Relaxed point defects in Mg2ZnO3 (Cmc21)

Each is one defect in a periodic cell, named by the atoms that it adds and removes. Nearby atoms may have rearranged, and its site needn't be the most stable one. Unless it was free, the lattice is the bulk crystal's, which may come from another functional.

Zn in place of one O atom (Mg24O35Zn13, charge -4), loosely relaxed in r2SCAN:
72
Lattice="9.7813 0 0 0 0 10.2634 4.8906 -8.4681 5.1317" pbc="T T T"
O 8.087 -0.953 0.611
Mg 1.678 -1.044 2.36
Mg 3.305 -3.898 2.457
Zn 9.766 -3.826 2.481
Mg 6.529 -3.746 2.491
Zn 4.833 -0.902 2.581
Mg 8.179 -0.923 2.582
O 3.26 -2.053 3.006
O 9.811 -1.938 3.022
O 11.437 -4.807 3.051
O 6.528 -1.874 3.112
O 4.942 -4.606 3.187
O 8.119 -4.585 3.229
Mg 11.404 -4.645 5.019
Mg 3.109 -1.68 5.005
Mg 6.481 -1.816 5.072
Zn 9.912 -1.705 5.06
Zn 9.904 -7.598 5.172
Mg 12.954 -7.562 5.151
Zn 4.853 -4.542 5.165
Mg 8.166 -4.519 5.154
Mg 6.491 -7.502 5.297
O 4.773 -6.51 5.371
O 8.235 -6.484 5.412
O 9.833 -3.663 5.627
O 3.173 -3.616 5.611
O 4.839 -0.935 5.642
O 11.437 -6.481 5.715
O 6.525 -3.663 5.726
O 8.127 -0.926 5.651
O 1.631 -1.022 6.153
Mg 8.346 -6.553 7.443
Zn 4.939 -6.582 7.548
Zn 9.8 -3.687 7.622
Mg 3.2 -3.644 7.575
Zn 4.897 -0.971 7.631
Mg 8.126 -0.969 7.622
Mg 11.48 -6.483 7.675
Mg 6.501 -3.829 7.689
O 8.213 -4.697 8.142
O 4.765 -4.571 8.092
Mg 1.621 -1.015 8.116
O 9.925 -7.461 8.158
O 12.978 -7.514 8.218
O 11.433 -4.621 8.236
O 6.541 -1.935 8.248
O 9.678 -1.869 8.344
O 3.331 -1.889 8.358
Zn 6.61 -7.446 8.848
Zn 5.05 -5.051 10.064
Zn 9.542 -7.478 10.168
Mg 13.121 -7.506 10.201
Mg 8.074 -4.946 10.176
Mg 11.417 -4.753 10.203
Mg 6.535 -1.949 10.213
Mg 3.371 -2.022 10.284
Zn 9.665 -2 10.309
O 1.655 -1.061 10.577
O 11.393 -6.643 10.733
O 3.308 -3.901 10.769
O 9.73 -3.904 10.752
O 6.555 -3.807 10.785
O 4.942 -1.011 10.831
Mg 6.526 -7.48 11.265
O 4.703 -6.613 11.281
O 8.288 -6.502 11.362
Mg 11.384 -6.672 12.693
Zn 4.75 -6.55 13.238
Mg 8.26 -6.527 13.3
O 9.877 -7.608 13.479
O 12.888 -7.638 13.475
O 6.542 -7.522 13.464

Zn in place of one O atom (Mg24O35Zn13, charge +3, atomic moments summing to 0.5 μB), loosely relaxed in r2SCAN:
72
Lattice="9.7813 0 0 0 0 10.2634 4.8906 -8.4681 5.1317" pbc="T T T"
O 4.872 -0.92 0.598
O 8.12 -0.904 0.611
Mg 1.567 -2.274 1.676
Mg 6.512 -3.735 2.563
Zn 4.839 -0.927 2.574
Mg 8.165 -0.941 2.575
Zn 9.676 -3.861 2.744
Mg 3.352 -3.796 2.754
O 11.415 -4.655 3.144
O 6.502 -1.867 3.137
O 3.038 -1.813 3.14
O 9.91 -1.811 3.103
O 4.956 -4.686 3.231
O 8.07 -4.689 3.25
Zn 1.552 -0.47 3.578
Mg 6.497 -7.551 5.035
Mg 11.393 -4.712 5.134
Mg 6.488 -1.857 5.112
Zn 9.788 -7.505 5.176
Mg 13.005 -7.501 5.178
Zn 4.951 -4.698 5.22
Mg 8.08 -4.689 5.215
Mg 3.276 -1.87 5.211
Zn 9.671 -1.918 5.242
O 3.248 -3.769 5.644
O 1.598 -0.833 5.614
O 4.919 -6.621 5.749
O 8.072 -6.597 5.719
O 9.762 -3.791 5.681
O 4.881 -0.902 5.668
O 8.103 -0.889 5.679
O 11.403 -6.551 5.772
O 6.517 -3.701 5.811
Mg 3.256 -3.801 7.62
Zn 4.943 -0.894 7.647
Mg 11.383 -6.592 7.739
Zn 4.755 -6.518 7.694
Mg 8.233 -6.518 7.662
Zn 9.785 -3.801 7.681
Mg 8.07 -0.903 7.652
Mg 6.508 -3.731 7.782
Mg 1.61 -1.005 7.761
O 3.29 -1.912 8.098
O 9.701 -1.883 8.108
O 9.736 -7.516 8.298
O 13.031 -7.536 8.299
O 4.865 -4.697 8.335
O 8.145 -4.705 8.331
O 11.425 -4.695 8.307
O 6.51 -1.858 8.327
Mg 3.385 -1.819 10.039
Zn 9.595 -1.797 10.04
Zn 9.766 -7.474 10.293
Mg 13.018 -7.477 10.268
Mg 11.42 -4.673 10.276
Zn 4.84 -4.601 10.337
Mg 8.203 -4.607 10.312
Mg 6.501 -1.827 10.295
O 1.626 -1.012 10.461
O 4.79 -6.474 10.914
O 8.196 -6.458 10.95
O 11.409 -6.529 10.856
O 6.524 -3.717 10.857
Mg 6.494 -7.345 11.031
O 3.13 -3.552 11.013
O 9.879 -3.59 10.976
Mg 11.404 -6.562 12.825
Zn 4.762 -6.527 12.932
Mg 8.234 -6.536 12.934
O 6.521 -7.515 13.2
O 9.809 -7.503 13.452
O 12.99 -7.526 13.468

Zn in place of one O atom (Mg24O35Zn13, charge -1, atomic moments summing to 0.5 μB), loosely relaxed in r2SCAN:
72
Lattice="9.7813 0 0 0 0 10.2634 4.8906 -8.4681 5.1317" pbc="T T T"
O 1.665 -0.919 0.586
Mg 3.178 -3.679 2.526
Mg 6.608 -3.693 2.513
Zn 9.781 -3.743 2.565
Zn 4.878 -0.935 2.563
Mg 1.596 -0.85 2.579
Mg 8.165 -0.843 2.56
O 4.888 -4.468 2.893
O 3.21 -1.826 3.149
O 6.544 -1.836 3.124
O 9.772 -1.847 3.104
O 8.155 -4.697 3.18
O 11.413 -4.693 3.177
Mg 12.72 -7.81 4.875
Zn 5.031 -4.432 4.873
Mg 6.61 -7.586 4.986
Mg 11.466 -4.705 5.148
Zn 9.789 -1.897 5.098
Mg 3.254 -1.826 5.118
Mg 6.548 -1.763 5.082
Zn 9.729 -7.514 5.177
Mg 8.134 -4.678 5.155
O 8.101 -6.575 5.737
O 11.419 -6.608 5.71
O 9.81 -3.799 5.689
O 3.288 -3.697 5.7
O 6.611 -3.585 5.721
O 1.627 -0.967 5.74
O 8.182 -0.975 5.737
O 4.891 -0.903 5.689
Zn 4.656 -6.421 5.826
Mg 8.089 -6.591 7.726
Mg 11.466 -6.619 7.717
Mg 3.325 -3.805 7.693
Mg 6.455 -3.811 7.685
Zn 9.786 -3.79 7.676
Mg 8.139 -1.078 7.656
Mg 1.613 -1.013 7.682
Zn 4.876 -0.928 7.688
Zn 4.846 -6.647 8.072
O 9.766 -7.489 8.219
O 8.13 -4.703 8.25
O 11.44 -4.719 8.232
O 3.25 -1.91 8.266
O 6.487 -1.917 8.285
O 9.778 -1.91 8.306
O 6.584 -7.545 8.521
O 4.888 -4.642 8.506
O 12.909 -7.587 8.599
Zn 9.766 -7.492 10.21
Mg 8.17 -4.692 10.22
Mg 11.388 -4.679 10.203
Mg 6.428 -1.981 10.239
Mg 3.248 -1.889 10.23
Zn 9.759 -1.839 10.307
Mg 6.506 -7.51 10.475
Mg 13.012 -7.514 10.544
Zn 4.863 -4.71 10.487
O 6.583 -3.788 10.843
O 9.78 -3.755 10.829
O 3.164 -3.718 10.841
O 8.022 -1.059 10.846
O 4.864 -0.955 10.818
O 8.171 -6.537 10.868
O 11.341 -6.509 10.861
O 4.875 -6.592 11.044
Mg 8.17 -6.551 12.816
Mg 11.318 -6.533 12.795
O 12.859 -7.644 13.207
Zn 4.842 -6.527 13.174
O 6.61 -7.599 13.308
O 9.756 -7.509 13.446

Zn in place of one O atom (Mg24O35Zn13, charge -3, atomic moments summing to 0.5 μB), loosely relaxed in r2SCAN:
72
Lattice="9.7813 0 0 0 0 10.2634 4.8906 -8.4681 5.1317" pbc="T T T"
O 8.079 -0.935 0.606
Mg 1.626 -1.059 2.329
Mg 3.263 -3.848 2.51
Zn 9.765 -3.811 2.52
Mg 6.526 -3.743 2.491
Zn 4.856 -0.922 2.596
Mg 8.174 -0.912 2.582
O 3.227 -1.988 3.039
O 11.424 -4.798 3.086
O 4.919 -4.606 3.143
O 6.534 -1.879 3.118
O 9.801 -1.917 3.062
O 8.109 -4.592 3.224
Mg 3.129 -1.725 5.042
Mg 12.953 -7.555 5.102
Mg 11.402 -4.666 5.058
Zn 4.866 -4.554 5.128
Mg 8.149 -4.53 5.149
Mg 6.486 -1.824 5.082
Zn 9.88 -1.746 5.088
Zn 9.898 -7.6 5.168
Mg 6.479 -7.494 5.219
O 4.773 -6.51 5.353
O 8.215 -6.501 5.427
O 3.195 -3.648 5.635
O 4.842 -0.93 5.637
O 11.436 -6.508 5.731
O 6.512 -3.673 5.745
O 9.818 -3.693 5.651
O 8.126 -0.92 5.656
O 1.627 -1.033 6.106
Mg 8.357 -6.516 7.435
Zn 4.956 -6.656 7.465
Mg 3.246 -3.717 7.601
Zn 9.806 -3.711 7.643
Zn 4.896 -0.974 7.628
Mg 8.12 -0.981 7.622
Mg 11.481 -6.515 7.695
Mg 6.495 -3.838 7.709
Mg 1.63 -1.046 8.07
O 9.892 -7.475 8.175
O 13.017 -7.502 8.242
O 4.804 -4.685 8.188
O 8.197 -4.707 8.191
O 11.442 -4.646 8.251
O 3.339 -1.932 8.34
O 6.53 -1.941 8.254
O 9.682 -1.878 8.33
Zn 6.624 -7.478 8.794
Zn 9.591 -7.469 10.187
Mg 13.116 -7.503 10.215
Zn 4.924 -4.877 10.178
Mg 8.113 -4.884 10.21
Mg 11.402 -4.732 10.216
Mg 6.53 -1.937 10.218
Mg 3.358 -1.982 10.271
Zn 9.657 -1.964 10.29
O 1.654 -1.028 10.575
O 11.408 -6.62 10.743
O 9.742 -3.857 10.785
O 3.264 -3.844 10.817
O 6.538 -3.809 10.779
O 4.931 -1.009 10.849
O 4.804 -6.593 11.138
Mg 6.589 -7.512 11.252
O 8.301 -6.483 11.322
Mg 11.378 -6.656 12.702
Zn 4.766 -6.543 13.136
Mg 8.27 -6.522 13.27
O 12.92 -7.618 13.414
O 6.548 -7.533 13.404
O 9.876 -7.61 13.472

One O vacancy (Mg48O71Zn24, charge +2), relaxed in r2SCAN:
143
Lattice="0 -11.2908 5.1317 9.7813 5.6454 5.1317 -9.7813 5.6454 5.1317" pbc="T T T"
Zn 0 -3.787 2.584
Mg -1.628 -0.971 2.592
Mg 1.627 -0.971 2.592
Mg -3.286 1.898 2.598
Mg 3.286 1.898 2.598
O -0.001 -1.889 3.15
Zn 0 1.885 3.105
O -1.654 0.927 3.158
O 1.654 0.927 3.158
Zn 0 -7.078 5.021
Mg -1.669 -4.651 5.145
Mg 1.669 -4.65 5.145
Mg -3.289 -1.886 5.132
Zn 0 -1.896 5.144
Mg 3.289 -1.886 5.132
Zn -4.908 0.933 5.141
Zn 4.908 0.933 5.141
Mg -6.511 3.706 5.149
Mg 6.511 3.707 5.149
Mg -3.286 3.786 5.144
Mg 3.286 3.786 5.144
Mg -1.684 0.914 5.18
Mg 1.684 0.914 5.18
Zn 0 3.84 5.192
O 0 1.874 5.575
O -1.667 -6.563 5.739
O 1.667 -6.563 5.738
O 0 -3.8 5.707
O -3.282 -3.749 5.739
O 3.282 -3.749 5.739
O -4.907 -0.955 5.707
O -1.654 -0.959 5.708
O 1.653 -0.959 5.707
O 4.907 -0.955 5.707
O -6.552 1.857 5.736
O -3.274 1.905 5.708
O 3.273 1.905 5.708
O 6.552 1.857 5.736
O -8.139 4.689 5.745
O -4.926 4.717 5.706
O -1.658 4.74 5.705
O 1.658 4.74 5.705
O 4.926 4.717 5.706
O 8.139 4.689 5.746
Mg -6.517 -3.748 7.644
Mg 6.516 -3.748 7.643
Zn -0.001 1.878 7.637
Zn -4.909 -6.581 7.719
Mg -1.651 -6.576 7.725
Mg 1.651 -6.576 7.725
Zn 4.908 -6.581 7.719
Mg -3.284 -3.765 7.71
Zn 0 -3.771 7.706
Mg 3.284 -3.765 7.71
Mg -1.635 -0.965 7.684
Mg 1.634 -0.965 7.684
Mg -8.139 -0.949 7.655
Zn -4.897 -0.946 7.701
Zn 4.896 -0.947 7.701
Mg 8.139 -0.949 7.655
Mg -6.525 1.86 7.708
Mg -3.283 1.88 7.685
Mg 3.282 1.88 7.685
Mg 6.525 1.86 7.708
Zn -4.9 4.705 7.708
Mg -1.637 4.715 7.685
Mg 1.636 4.715 7.685
Zn 4.899 4.705 7.708
Mg -3.252 7.536 7.707
Zn 0 7.53 7.701
Mg 3.251 7.536 7.707
O -1.637 0.935 8.216
O 1.636 0.935 8.215
O 0 3.764 8.212
O -3.258 -7.524 8.302
O 0 -7.5 8.256
O 3.258 -7.524 8.302
O -4.924 -4.684 8.298
O -1.653 -4.704 8.287
O 1.652 -4.704 8.287
O 4.924 -4.684 8.298
O -6.549 -1.898 8.285
O -3.258 -1.889 8.284
O 0 -1.875 8.257
O 3.257 -1.889 8.284
O 6.548 -1.898 8.285
O -8.143 0.902 8.307
O -4.894 0.941 8.276
O 4.893 0.941 8.276
O 8.142 0.902 8.307
O -6.532 3.74 8.289
O 6.531 3.74 8.289
O -3.249 3.757 8.257
O 3.248 3.757 8.257
O -4.879 6.599 8.277
O -1.637 6.582 8.283
O 1.636 6.582 8.283
O 4.878 6.6 8.276
Mg -7.803 -4.885 10.158
Mg 7.803 -4.885 10.158
Zn 0 -1.864 10.25
Mg -1.619 0.954 10.198
Mg 1.618 0.954 10.198
Mg -3.259 3.771 10.229
Zn 0 3.76 10.212
Mg 3.258 3.771 10.229
Zn -4.83 -4.683 10.29
Mg -1.625 -4.668 10.261
Mg 1.625 -4.667 10.261
Zn 4.831 -4.683 10.29
Mg -6.49 -1.86 10.252
Mg -3.259 -1.855 10.252
Mg 3.259 -1.855 10.252
Mg 6.49 -1.86 10.252
Zn -4.874 0.945 10.267
Zn 4.874 0.945 10.267
Mg -1.615 6.577 10.253
Mg 1.615 6.576 10.253
Zn 0 9.384 10.264
O 0 -3.75 10.838
O -1.638 -0.905 10.825
O 1.638 -0.905 10.825
O -3.223 1.896 10.816
O 0 1.874 10.825
O 3.222 1.896 10.816
O -1.63 4.697 10.825
O 1.63 4.697 10.825
O -6.51 -3.718 10.887
O -3.233 -3.721 10.865
O 3.234 -3.721 10.865
O 6.511 -3.718 10.887
O -4.88 -0.939 10.858
O 4.88 -0.939 10.858
O 0 7.509 10.852
Mg -1.617 -0.957 12.785
Mg 1.617 -0.957 12.785
Zn 0 1.867 12.797
O -3.225 -1.875 13.441
O 0 -1.858 13.41
O 3.224 -1.875 13.44
O -1.637 0.937 13.421
O 1.637 0.937 13.421
O 0 3.757 13.427

One Mg vacancy (Mg47O72Zn24, charge -2), loosely relaxed in r2SCAN:
143
Lattice="0 -11.2908 5.1317 9.7813 5.6454 5.1317 -9.7813 5.6454 5.1317" pbc="T T T"
Mg 1.623 -0.913 2.515
Mg -3.225 1.857 2.547
Zn 0.043 1.851 2.53
Mg 3.228 1.857 2.512
Zn -0.001 -3.736 2.557
Mg -1.615 -0.944 2.568
O 0.005 -1.861 3.183
O -1.636 0.911 3.196
O 1.646 0.924 3.227
Zn 0.021 -7.535 5.141
Mg -1.61 -4.678 5.125
Mg 1.627 -4.683 5.119
Mg -3.248 -1.868 5.142
Zn -4.867 0.952 5.136
Mg -6.514 3.786 5.118
Mg -3.246 3.757 5.117
Mg 6.503 3.759 5.118
Mg 3.238 -1.85 5.164
Zn 0.024 -1.848 5.172
Mg -1.6 0.945 5.159
Mg 1.626 0.946 5.183
Zn 4.85 0.954 5.168
Zn 0.011 3.737 5.167
Mg 3.25 3.734 5.163
O -1.649 -6.531 5.715
O 1.651 -6.541 5.723
O 0.013 -3.755 5.716
O -3.213 -3.736 5.732
O 3.233 -3.733 5.727
O -4.867 -0.932 5.714
O 4.879 -0.946 5.737
O -6.501 1.88 5.704
O -3.226 1.893 5.729
O 6.509 1.895 5.727
O -4.861 4.672 5.712
O -1.638 4.693 5.732
O 4.879 4.673 5.715
O 8.107 4.698 5.723
O -0.188 -9.298 5.779
O -1.638 -0.928 5.753
O 1.642 -0.911 5.824
O 0.01 1.863 5.798
O 3.228 1.883 5.824
O -8.145 4.481 5.76
O 1.648 4.706 5.753
Zn -4.878 -6.602 7.696
Mg -1.601 -6.615 7.681
Mg 1.63 -6.61 7.699
Zn 4.856 -6.618 7.689
Mg -6.502 -3.763 7.728
Mg -3.247 -3.777 7.704
Zn 0.007 -3.78 7.71
Mg 3.254 -3.777 7.698
Mg 6.506 -3.778 7.703
Mg -1.636 -0.952 7.723
Mg -8.159 -0.933 7.686
Zn -4.892 -0.93 7.71
Zn 4.893 -0.95 7.734
Mg 8.146 -0.931 7.704
Mg -6.529 1.918 7.679
Mg -3.269 1.885 7.699
Mg 6.514 1.886 7.699
Zn -4.909 4.707 7.709
Mg -1.641 4.692 7.702
Mg 1.623 4.703 7.723
Zn 4.898 4.694 7.709
Mg -3.299 7.508 7.678
Zn -0.017 7.504 7.713
Mg 3.275 7.51 7.7
Mg 1.625 -0.929 7.815
Zn 0.027 1.857 7.815
Mg 3.241 1.866 7.815
O -3.228 -7.556 8.273
O 3.234 -7.555 8.325
O 0.014 -7.521 8.319
O -4.864 -4.717 8.26
O -1.632 -4.737 8.284
O 1.648 -4.73 8.299
O 4.877 -4.714 8.268
O -6.537 -1.865 8.27
O -3.26 -1.9 8.296
O -0.02 -1.894 8.291
O 3.262 -1.914 8.307
O 6.541 -1.903 8.295
O -8.135 0.948 8.274
O -1.67 0.923 8.298
O 4.909 0.943 8.293
O 8.136 0.948 8.284
O -4.907 0.972 8.269
O -6.543 3.773 8.327
O -3.258 3.753 8.302
O -0.01 3.789 8.285
O 3.25 3.775 8.308
O 6.543 3.755 8.3
O -4.914 6.589 8.312
O -1.674 6.568 8.284
O 1.646 6.583 8.296
O 4.913 6.593 8.267
O 1.643 0.926 8.459
Zn -4.905 -4.711 10.273
Mg -1.616 -4.732 10.258
Mg 1.632 -4.72 10.273
Zn 4.89 -4.724 10.269
Mg 8.178 -4.716 10.254
Mg -6.532 -1.881 10.251
Mg -3.293 -1.899 10.274
Zn -0.017 -1.912 10.295
Mg 3.282 -1.906 10.281
Mg 6.553 -1.894 10.273
Mg -1.66 0.943 10.272
Zn 4.926 0.944 10.296
Zn -4.909 0.964 10.268
Mg -3.28 3.775 10.275
Zn -0.018 3.793 10.287
Mg 3.276 3.796 10.282
Mg -1.663 6.592 10.256
Mg 1.621 6.627 10.274
Zn 0.002 9.429 10.272
Mg 1.627 0.944 10.566
O -3.2 -3.772 10.844
O 0.001 -3.814 10.848
O 6.515 -3.78 10.836
O 1.641 -1.036 10.835
O 4.914 -0.966 10.83
O -4.897 -0.913 10.829
O -1.666 -0.942 10.843
O -0.085 1.923 10.806
O 3.338 1.939 10.84
O 1.644 4.74 10.845
O -0.042 7.486 10.837
O 3.253 -3.785 10.859
O -6.325 -3.643 10.891
O -3.274 1.903 10.86
O -1.676 4.733 10.863
Mg -1.641 -0.955 12.817
O 1.628 0.934 12.817
Mg 1.619 -0.971 12.853
Zn -0.02 1.894 12.87
O -3.265 -1.904 13.405
O -0.032 -1.897 13.391
O 3.269 -1.908 13.402
O -1.667 0.914 13.409
O -0.006 3.805 13.398
